Relaxed surfaces of Sc3Ni2In3 (P-62m)

Miller indices refer to the conventional cell with roughly a = 7.3 Å, c = 3.4 Å. A slab's termination, or an adsorbate's site, needn't be the most stable one. Unless it was free, the lattice is the bulk crystal's, which may come from another functional.

A (10-10) slab (12 In, 8 Ni and 12 Sc atoms), relaxed in r2SCAN:
32
Lattice="3.3487 0 0 0 14.4592 0 0 0 27.422" pbc="T T F"
In 1.674 5.541 7.434
Sc 0 3.059 7.814
In 1.674 8.2 8.838
In 1.674 0.76 8.863
Ni 1.674 3.616 9.592
Ni 1.674 10.719 9.673
Sc 0 5.82 10.111
Sc 0 12.912 10.065
Sc 0 2.033 11.112
Sc 0 9.359 11.096
Ni 1.674 7.27 11.608
Ni 1.674 14.423 11.581
In 1.674 4.493 12.214
In 1.674 11.725 12.199
In 1.674 1.835 13.711
Sc 0 6.661 13.711
In 1.674 9.119 13.711
Sc 0 13.875 13.711
In 1.674 4.493 15.208
In 1.674 11.725 15.223
Ni 1.674 7.27 15.814
Ni 1.674 14.423 15.841
Sc 0 2.033 16.31
Sc 0 9.359 16.326
Sc 0 5.82 17.311
Sc 0 12.912 17.357
Ni 1.674 10.719 17.749
Ni 1.674 3.616 17.83
In 1.674 0.76 18.559
In 1.674 8.2 18.584
Sc 0 3.059 19.608
In 1.674 5.541 19.988

A (10-10) slab (6 In, 4 Ni and 6 Sc atoms), relaxed in r2SCAN with the first 6 atoms held:
16
Lattice="3.3487 0 0 0 7.2296 0 0 0 25.9102" pbc="T T F"
In 1.674 0.873 10.687
Sc 0 3.039 12.199
In 1.674 5.484 12.199
In 1.674 0.873 13.711
Ni 1.674 3.615 14.286
Sc 0 5.71 14.831
In 1.674 4.486 7.337
Ni 1.674 7.063 8.191
Sc 0 2.087 8.531
Sc 0 5.688 9.589
Ni 1.674 3.571 10.059
Sc 0 2.178 15.837
Ni 1.674 0.056 16.358
In 1.674 4.469 17.029
Sc 0 6.751 18.152
In 1.674 1.946 18.591

A (11-21) slab (15 In, 10 Ni and 15 Sc atoms), relaxed in r2SCAN with the first 13 atoms held:
40
Lattice="7.9675 0 0 -1.8726 7.7443 0 0 0 25.9965" pbc="T T F"
Sc 6.066 3.452 10.981
Sc 1.93 6.708 10.981
Ni 3.984 1.687 11.177
Ni 0.704 4.269 11.177
In 4.599 5.844 12.363
Sc 2.786 3.54 12.796
In 2.288 0.462 13.04
In -0.088 2.332 13.04
Sc 5.21 0.752 13.438
Sc -0.494 5.241 13.438
Ni 5.391 3.476 13.633
Ni 2.111 6.057 13.633
In 6.007 7.632 14.82
In 1.824 2.317 7.542
Sc 0.028 0.035 8.02
In 5.614 4.671 8.098
In 3.221 6.554 8.098
Sc 4.627 1.696 8.58
Sc 0.561 4.896 8.58
Ni 7.299 2.547 8.736
Ni 0.76 7.693 8.736
In 3.212 4.082 9.879
Sc 1.37 1.741 10.391
In 6.472 0.551 10.587
In -0.986 6.42 10.587
Sc 4.185 5.318 15.254
In 3.675 2.248 15.502
In 1.321 4.101 15.502
Sc 6.607 2.605 15.872
Sc 0.98 7.034 15.872
Ni 5.459 0.126 16.177
Ni -1.16 5.336 16.177
In 1.318 1.675 17.561
Sc 5.576 7.085 17.717
In 5.028 4.038 18.033
In 2.743 5.836 18.033
Sc 4.322 1.065 18.203
Ni 6.749 2 18.213
Sc 0.02 4.452 18.203
Ni 0.357 7.03 18.213

A (20-21) slab (15 In, 10 Ni and 15 Sc atoms), relaxed in r2SCAN with the first 14 atoms held:
40
Lattice="7.2296 0 0 3.6148 9.1681 0 0 0 25.5719" pbc="T T F"
In 1.746 1.223 11.261
Ni 3.615 5.095 12.024
Sc 5.134 7.371 12.041
In 6.357 0.191 12.366
Sc 4.19 2.446 12.405
In 6.357 4.702 12.444
Sc 8.749 6.69 12.769
Ni 7.23 8.966 12.786
In 1.746 3.669 13.548
Sc 1.52 0.649 14.327
Ni 3.615 7.541 14.311
In 6.357 2.637 14.653
Sc 4.19 4.892 14.692
In 6.357 7.148 14.731
Sc 5.147 2.6 7.535
In 2.762 4.514 7.729
Ni 3.779 0.278 7.825
In 9.982 9.034 7.799
Sc 7.804 6.594 7.965
Sc 1.606 1.799 8.235
Ni 7.31 4.087 8.411
In 5.335 8.017 8.906
Ni 3.664 2.572 9.624
Sc 5.107 4.924 9.74
In 2.76 6.92 10.048
In 6.365 2.239 10.18
Sc 7.794 9.11 10.186
Ni 7.222 6.445 10.424
Sc 8.793 4.211 10.505
Sc 8.726 9.148 14.989
Ni 3.61 2.308 15.177
In 8.95 6.128 16.037
Ni 7.256 0.778 16.575
Sc 1.563 3.117 16.572
Sc 4.222 7.424 16.85
Ni 3.765 4.597 17.029
In 6.367 5.022 16.98
In 2.731 0.415 17.079
Sc 5.098 2.339 17.278
In 8.978 8.563 18.005

A (0001) slab (12 In, 8 Ni and 12 Sc atoms), relaxed in r2SCAN with the first 16 atoms held:
32
Lattice="7.2296 0 0 -3.6148 6.261 0 0 0 26.6203" pbc="T T F"
Sc 4.19 0 10.799
Sc 1.52 2.632 10.799
Sc -2.095 3.629 10.799
In 1.746 0 12.473
In -0.873 1.512 12.473
Ni 3.615 2.087 12.473
Ni 0 4.174 12.473
In 2.742 4.749 12.473
Sc 4.19 0 14.147
Sc 1.52 2.632 14.147
Sc -2.095 3.629 14.147
In 1.746 0 15.822
In -0.873 1.512 15.822
Ni 3.615 2.087 15.822
Ni 0 4.174 15.822
In 2.742 4.749 15.822
Sc 4.206 0 7.528
Sc 1.512 2.619 7.528
Sc -2.103 3.642 7.528
Ni 3.615 2.087 8.904
Ni 0 4.174 8.904
In 1.739 0 9.109
In -0.869 1.506 9.109
In 2.745 4.755 9.109
Sc 4.206 0 17.507
Sc 1.512 2.619 17.507
Sc -2.103 3.642 17.507
Ni 3.615 2.087 18.948
Ni 0 4.174 18.948
In 1.819 0 19.26
In -0.909 1.575 19.26
In 2.705 4.686 19.26

A (10-11) slab (12 In, 8 Ni and 12 Sc atoms), relaxed in r2SCAN with the first 13 atoms held:
32
Lattice="7.2296 0 0 3.6148 7.1003 0 0 0 26.2193" pbc="T T F"
Ni 3.615 4.209 10.895
In 6.357 3.702 11.166
Sc 5.134 6.359 11.644
In 1.746 2.369 11.879
Sc 8.749 5.479 12.114
In 6.357 1.036 12.592
Ni 3.615 0.529 12.864
Sc 4.19 3.159 13.356
Ni 3.615 5.789 13.848
In 6.357 5.281 14.119
Sc 1.52 0.838 14.597
In 8.975 3.948 14.832
Sc 8.749 7.059 15.067
Sc 7.84 7.074 7.686
In 6.38 2.198 8.211
Ni 3.759 2.458 8.248
Sc 5.086 4.773 8.758
In 1.699 0.838 8.862
Sc 8.801 3.859 9.177
In 9.992 6.534 9.607
Ni 7.211 6.013 9.817
Sc 4.178 1.532 10.469
In 6.375 2.596 15.505
Ni 3.622 2.133 15.887
Sc 4.181 4.805 16.265
Ni 7.178 0.298 16.788
In 6.296 6.824 17.127
Sc 1.606 2.455 17.498
Sc 5.062 1.539 17.925
In 9.063 5.548 17.922
Ni 3.76 3.705 18.384
In 6.394 4.17 18.424

A (21-30) slab (15 In, 10 Ni and 15 Sc atoms), relaxed in r2SCAN with the first 14 atoms held:
40
Lattice="3.3487 0 0 0 19.1277 0 0 0 25.5665" pbc="T T F"
In 1.674 12.626 10.742
Sc 0 6.257 10.776
In 1.674 17.478 10.823
Sc 0 9.999 11.017
Ni 1.674 15.029 12.183
Sc 0 2.872 12.389
In 1.674 8.151 12.618
Ni 1.674 10.93 12.972
In 1.674 0.33 13.108
Sc 0 13.088 13.143
In 1.674 5.182 13.189
Sc 0 16.83 13.384
Ni 1.674 2.733 14.549
Sc 0 9.703 14.755
Ni 1.674 1.255 7.67
In 1.674 13.737 7.743
Sc 0 8.269 7.981
In 1.674 5.715 8.227
In 1.674 10.827 8.265
Ni 1.674 16.279 8.383
Sc 0 18.461 8.378
Sc 0 3.136 8.678
Ni 1.674 8.167 9.834
Sc 0 15.182 10.07
In 1.674 1.264 10.3
Ni 1.674 4.084 10.549
In 1.674 14.971 14.994
In 1.674 7.154 15.428
Ni 1.674 17.77 15.361
In 1.674 11.999 15.547
Sc 0 0.838 15.562
Sc 0 4.548 15.712
Ni 1.674 9.477 16.954
Sc 0 16.566 16.996
In 1.674 2.735 17.474
Ni 1.674 5.408 17.506
Sc 0 7.579 17.811
Sc 0 11.123 17.934
In 1.674 13.931 17.94
In 1.674 18.886 17.993

A (21-31) slab (18 In, 12 Ni and 18 Sc atoms), relaxed in r2SCAN with the first 19 atoms held:
48
Lattice="7.9675 0 0 -0.4652 9.844 0 0 0 26.5615" pbc="T T F"
Ni 3.984 1.327 11.204
In 4.599 5.648 11.315
In 0.415 8.105 11.381
Sc 3.337 8.485 11.694
Sc 2.786 3.526 12.309
Sc 7.474 5.332 12.506
Ni 2.111 6.172 12.492
In -0.088 2.417 12.847
Ni 5.391 3.672 13.136
In 6.007 7.993 13.248
In 2.288 0.606 13.314
Sc 5.21 0.986 13.626
Sc 4.194 5.871 14.242
Sc 0.914 7.677 14.439
Ni 3.519 8.517 14.425
In 1.319 4.762 14.78
Ni 6.799 6.017 15.069
In 7.879 0.494 15.18
In 3.695 2.951 15.246
In 1.893 0.981 7.539
Sc 0.343 3.489 8.082
Sc -0.345 8.713 8.549
Sc 4.697 0.754 8.668
Ni 7.383 1.376 8.808
In 4.629 7.661 8.94
In 3.206 3.351 9.293
Ni 2.235 8.878 9.285
In 6.972 5.873 9.411
Sc 1.948 6.114 9.857
Sc 1.399 1.156 10.46
Ni 0.693 3.848 10.509
Sc 6.027 2.998 10.576
In 6.457 0.054 10.95
Sc 6.618 3.38 15.533
Sc 5.586 8.231 16.129
Sc 2.855 0.225 16.286
Ni 5.475 1.091 16.426
In 2.738 7.135 16.819
Ni 0.305 8.426 17.103
In 5.063 5.358 17.342
Sc 0.045 5.804 17.332
In 1.301 2.899 17.391
Ni 6.726 3.304 17.938
Sc 7.441 0.689 18.11
Sc 4.263 2.482 18.159
Ni 2.279 0.714 18.523
In 4.114 9.392 18.727
In 6.458 7.678 19.01
